Relaxed surfaces of Ti3SnO8 (P2)

Miller indices refer to the conventional cell with roughly a = 4.6 Å, b = 5.7 Å, c = 5.0 Å, beta = 90.5°. A slab's termination, or an adsorbate's site, needn't be the most stable one. Unless it was free, the lattice is the bulk crystal's, which may come from another functional.

A (11-1) slab (32 O, 4 Sn and 12 Ti atoms), relaxed in r2SCAN with the first 20 atoms held:
48
Lattice="6.7432 0 0 -3.1084 6.5364 0 0 0 25.7814" pbc="T T F"
O -1.387 3.977 10.689
Ti 4.926 0.759 11.156
Sn 3.372 4.028 11.157
O 1.387 3.59 11.327
O 3.456 1.943 11.496
Ti 1.554 1.451 11.576
Ti 0 4.782 11.614
O -0.348 1.607 12.049
O -1.358 6.291 12.302
O 1.358 6.089 12.635
O 3.601 4.313 13.147
O -0.493 4.166 13.388
O 1.721 2.218 13.588
Sn -0.263 2.27 14.055
Ti -1.817 5.537 14.055
O 4.496 1.832 14.226
O 6.565 0.185 14.395
Ti 3.108 3.024 14.513
Ti 1.554 6.229 14.475
O -0.348 6.386 14.948
O 0.457 1.279 7.394
O 3.076 1.14 7.58
O 2.145 5.78 7.681
O -1.732 5.294 8.242
Ti 1.784 2.209 8.25
O 0.257 3.726 8.306
Sn 0.253 5.814 8.256
Ti 3.522 6.51 8.542
Ti -1.536 3.305 8.909
O 3.325 3.389 9.081
O 5.379 1.535 9.399
O 1.364 1.261 9.75
O 0.453 6.053 10.243
O 3.119 5.907 10.446
O 1.783 4.591 15.173
O 4.492 4.359 15.504
O 0.005 2.622 15.985
O 2.647 2.424 16.272
O 4.826 0.518 16.636
Sn 2.829 0.498 16.893
Ti 1.388 3.851 17.17
O 0.924 0.109 17.416
Ti -0.499 1.635 17.413
Ti -2.14 4.514 17.365
O -0.156 5.056 17.478
O 2.861 4.631 17.902
O 4.994 2.865 18.044
O 0.87 2.606 18.331

A (10-1) slab (64 O, 8 Sn and 24 Ti atoms), relaxed in r2SCAN:
96
Lattice="6.7432 0 0 0 11.1772 0 0 0 28.2598" pbc="T T F"
O 5.388 3.652 7.393
O 5.145 6.748 7.399
O 5.174 0.989 7.469
O 5.337 9.397 7.516
Ti 4.889 2.375 8.542
Sn 5.257 5.18 8.548
O 3.066 2.625 8.605
Ti 4.821 8.02 8.572
O 3.007 8.222 8.575
Ti 5.27 10.777 8.587
O 3.183 5.205 8.989
O 3.249 10.78 8.991
Ti 1.765 3.707 9.231
O 0.451 5.262 9.195
Ti 1.725 9.321 9.233
O 0.393 10.835 9.194
O 0.306 2.546 9.278
O 0.307 8.139 9.299
O 5.015 1.076 10.158
O 4.997 6.667 10.158
O 4.986 4 10.467
O 4.988 9.585 10.459
Sn 0.259 1.051 10.7
Sn 0.253 6.649 10.708
Ti 3.467 0.018 10.771
Ti 3.432 5.589 10.81
O 2.218 4.017 11.018
O 2.212 9.61 11.011
O 2.218 1.29 11.098
O 2.216 6.878 11.12
O 0.144 2.588 12.11
O 0.143 8.179 12.117
Ti 5.416 3.811 12.234
Ti 5.399 9.405 12.224
O 6.742 5.333 12.261
O 0.004 10.919 12.263
Ti 2.038 2.896 12.59
O 4.116 5.301 12.58
Ti 2.035 8.504 12.582
O 4.12 10.884 12.579
O 3.974 2.579 12.738
O 3.968 8.164 12.74
O 1.907 1.251 13.747
O 1.899 6.844 13.752
O 1.859 4.052 13.948
O 1.863 9.641 13.96
Ti 0.523 0.009 14.126
Sn 3.904 0.992 14.125
Ti 0.53 5.598 14.134
Sn 3.892 6.581 14.134
O 5.933 4.052 14.3
O 5.937 9.641 14.312
O 5.896 1.255 14.508
O 5.889 6.839 14.512
O 3.828 2.575 15.52
O 3.822 8.167 15.522
Ti 5.761 2.915 15.678
O 3.676 5.295 15.681
Ti 5.758 8.485 15.67
O 3.679 10.89 15.68
Ti 2.397 3.816 16.036
O 1.049 5.33 15.997
Ti 2.38 9.4 16.026
O 1.054 10.922 15.999
O 0.91 2.591 16.143
O 0.908 8.176 16.15
O 5.58 1.289 17.14
O 5.584 4.022 17.248
O 5.578 6.878 17.162
O 5.578 9.606 17.242
Ti 4.364 0.001 17.45
Ti 4.329 5.607 17.489
Sn 0.799 1.061 17.552
Sn 0.794 6.64 17.56
O 2.808 3.996 17.8
O 2.81 9.588 17.793
O 2.799 1.078 18.102
O 2.781 6.664 18.102
O 0.746 2.551 18.961
Ti 6.071 3.733 19.026
O 0.747 8.135 18.981
Ti 6.031 9.296 19.029
O 0.66 5.246 19.066
O 0.602 10.85 19.065
O 4.547 5.191 19.268
O 4.613 10.794 19.271
Ti 2.975 2.432 19.688
O 4.788 2.633 19.684
Ti 2.526 5.188 19.673
Ti 2.907 7.964 19.718
O 4.73 8.214 19.655
Sn 2.539 10.769 19.712
O 2.459 3.808 20.744
O 2.622 6.577 20.791
O 2.651 1.16 20.861
O 2.408 9.241 20.866

A (010) slab (16 O, 2 Sn and 6 Ti atoms), relaxed in r2SCAN with the first 12 atoms held:
24
Lattice="4.5993 0 0 -0.0421 4.9701 0 0 0 24.5569" pbc="T T F"
O 1.062 0.87 10.165
O 3.496 4.1 10.165
Ti -0.021 2.485 10.43
Ti 2.3 0 11.239
O 3.347 1.621 11.618
O 1.21 3.349 11.618
O 1.212 0.77 12.939
O 3.345 4.2 12.939
Sn 2.279 2.485 13.225
Ti 0 0 14.107
O 3.579 1.604 14.5
O 0.978 3.366 14.5
O 1.121 0.971 7.292
O 3.437 3.999 7.292
Sn 2.279 2.485 7.817
Ti 0 0 8.447
O 3.574 1.54 8.91
O 0.983 3.43 8.91
O 1.063 0.928 15.676
O 3.494 4.042 15.676
Ti -0.021 2.485 16.192
Ti 2.3 0 16.617
O 3.422 1.408 17.204
O 1.135 3.562 17.204

A (021) slab (40 O, 5 Sn and 15 Ti atoms), relaxed in r2SCAN with the first 24 atoms held:
60
Lattice="4.5993 0 0 -0.0841 11.4035 0 0 0 26.213" pbc="T T F"
Sn 2.279 2.596 10.876
Ti 4.536 8.299 10.875
O 3.454 9.836 11.436
O 3.345 4.231 11.466
O 3.305 6.963 11.487
O 3.579 1.203 11.556
O 1.17 5.574 12.221
O 1.168 8.469 12.334
O 0.977 11.352 12.288
O 0.978 2.739 12.419
Ti 2.216 10.068 12.798
Ti 4.557 4.33 12.862
Ti 4.578 1.227 13.31
Sn 2.237 6.929 13.311
O 3.496 2.765 13.871
O 3.303 8.564 13.902
O 3.263 11.295 13.923
O 3.537 5.536 13.992
O 1.019 4.281 14.724
O 1.128 9.906 14.657
O 1.21 1.398 14.77
O 0.936 7.071 14.855
Ti 2.258 2.997 15.234
Ti 4.515 8.663 15.298
O 1.594 11.196 7.272
O 0.939 2.608 7.44
O 0.53 5.377 7.354
O 1.224 8.192 7.383
Ti 2.03 1.354 8.115
Ti 0.172 6.974 8.173
Ti 0.066 3.939 8.431
Sn 2.176 9.639 8.402
O 3.291 2.636 8.959
O 3.393 5.481 9.043
O 3.537 8.269 8.991
O 3.379 11.221 9.036
O 1.197 1.198 9.795
O 1.013 6.98 9.843
O 1.171 4.106 9.887
O 0.944 9.772 9.985
Ti 2.335 5.673 10.451
Ti 4.439 11.325 10.497
Ti -0.039 5.602 15.808
Sn 2.143 11.296 15.781
O 3.382 1.491 16.297
O 3.294 4.242 16.288
O 3.442 7.129 16.297
O 3.494 9.923 16.368
O 1.231 2.818 17.178
O 1.014 5.674 17.239
O 0.96 8.604 17.206
O 1.012 11.399 17.365
Ti 4.407 1.589 17.826
Ti 2.37 7.392 17.809
Ti 4.353 9.964 18.042
Sn 2.333 4.231 18.099
O 3.825 0.087 18.809
O 3.619 2.896 18.828
O 3.267 8.64 18.759
O 2.813 5.951 18.918
